Relaxed point defects in CaO2Li2 (P-3m1)

Each is one defect in a periodic cell, named by the atoms that it adds and removes. Nearby atoms may have rearranged, and its site needn't be the most stable one. Unless it was free, the lattice is the bulk crystal's, which may come from another functional.

One O vacancy (Ca18Li36O35), relaxed in r2SCAN:
89
Lattice="-9.9869 0 0 4.9935 -8.6489 0 -14.9804 8.6489 10.8539" pbc="T T T"
Ca 0 -5.767 0.002
Ca -8.321 -2.882 0.002
Ca -1.666 -2.882 0.002
O -1.644 -6.731 1.392
O 1.644 -6.731 1.392
O -6.665 -3.825 1.392
O -3.322 -3.825 1.392
O 0 -3.844 1.39
O -8.309 -0.977 1.392
O -4.993 -0.961 1.392
O -1.678 -0.977 1.392
Li -8.319 -4.807 2.085
Li -1.668 -4.807 2.085
Li -4.993 -4.686 2.124
Li -9.987 -1.918 2.085
Li -6.656 -1.921 2.083
Li -3.331 -1.921 2.083
Li -11.755 0.901 2.124
Li -8.219 0.901 2.124
Li -4.993 0.959 2.083
Li -9.987 -3.844 3.343
Li -4.993 -0.961 3.342
Li -6.684 -3.839 3.354
Li -3.303 -3.839 3.354
Li -11.642 -0.986 3.354
Li -8.331 -0.986 3.354
Li -13.333 1.942 3.354
Li -9.987 1.922 3.373
Li -6.641 1.942 3.354
O -8.329 -4.801 4.038
O -1.658 -4.801 4.038
O -9.987 -1.929 4.038
O -6.661 -1.924 4.036
O -3.326 -1.924 4.036
O -4.993 0.965 4.036
O -4.993 -4.789 4.056
O -11.665 0.953 4.056
O -8.309 0.953 4.056
Ca -11.649 -2.884 5.435
Ca -8.324 -2.884 5.435
Ca -4.993 -2.882 5.428
Ca -13.317 -0.001 5.428
Ca -9.987 -0.001 5.43
Ca -6.657 -0.001 5.428
Ca -14.98 2.885 5.435
Ca -11.652 2.883 5.43
Ca -8.322 2.883 5.43
O -14.98 -0.961 6.822
O -11.651 -0.963 6.822
O -8.323 -0.963 6.822
O -16.643 1.923 6.822
O -13.318 1.923 6.822
O -9.987 1.922 6.822
O -18.307 4.806 6.822
O -14.98 4.805 6.824
O -11.654 4.806 6.822
Li -13.319 -1.92 7.507
Li -9.987 -1.922 7.513
Li -6.655 -1.92 7.507
Li -14.98 0.957 7.507
Li -11.649 0.962 7.51
Li -8.325 0.962 7.51
Li -16.645 3.844 7.513
Li -13.316 3.844 7.513
Li -9.987 3.841 7.51
Li -14.98 -0.961 8.765
Li -11.661 -0.965 8.759
Li -8.313 -0.965 8.759
Li -16.636 1.916 8.759
Li -13.325 1.916 8.759
Li -9.987 1.922 8.777
Li -18.31 4.816 8.759
Li -14.98 4.805 8.769
Li -11.65 4.816 8.759
O -18.305 0.959 9.455
O -14.98 0.96 9.454
O -11.656 0.959 9.455
O -19.974 3.849 9.455
O -16.639 3.847 9.456
O -13.321 3.847 9.456
O -21.638 6.727 9.454
O -18.31 6.727 9.454
O -14.98 6.721 9.456
Ca -16.643 -0.001 10.847
Ca -13.317 -0.001 10.847
Ca -18.277 2.902 10.827
Ca -11.684 2.902 10.827
Ca -19.974 5.768 10.847
Ca -14.98 8.611 10.827
